Relaxed surfaces of YZr2V3N3 (Pmm2)

Miller indices refer to the conventional cell with roughly a = 11.4 Å, b = 6.5 Å, c = 6.6 Å. A slab's termination, or an adsorbate's site, needn't be the most stable one. Unless it was free, the lattice is the bulk crystal's, which may come from another functional.

A (100) slab (12 N, 12 V, 4 Y and 8 Zr atoms, net moment 0.9 μB), relaxed in r2SCAN with the first 9 atoms held:
36
Lattice="6.4662 0 0 -0.0009 6.5443 0 0 0 24.4166" pbc="T T F"
V 1.718 1.637 12.076
V 4.753 1.644 12.074
V 1.575 4.872 12.059
V 4.881 4.873 12.057
V 6.465 0.026 13.402
N 3.232 1.625 13.398
V 0 3.215 13.405
V 3.233 3.523 13.406
V 3.234 6.27 13.406
Y 1.622 1.632 7.702
Y 4.843 1.633 7.701
Y 1.618 4.888 7.695
Y 4.846 4.889 7.695
N 0 3.256 7.802
N 3.233 3.26 7.777
N 3.232 6.528 7.806
N 1.607 1.621 10.017
N 4.859 1.621 10.016
N 1.614 4.896 10.005
N 4.848 4.897 10.002
Zr 3.231 3.257 10.101
Zr 6.464 3.25 10.11
Zr 3.233 6.53 10.089
Zr 0 -0.001 10.254
V 1.693 1.625 14.694
V 4.771 1.62 14.693
V 1.553 4.895 14.722
V 4.911 4.898 14.718
Zr 6.465 3.243 16.549
Zr 6.465 0.004 16.55
Zr 3.234 3.26 16.565
Zr 3.231 6.532 16.567
N 1.598 1.621 16.74
N 4.865 1.623 16.746
N 1.628 4.896 16.759
N 4.837 4.897 16.753
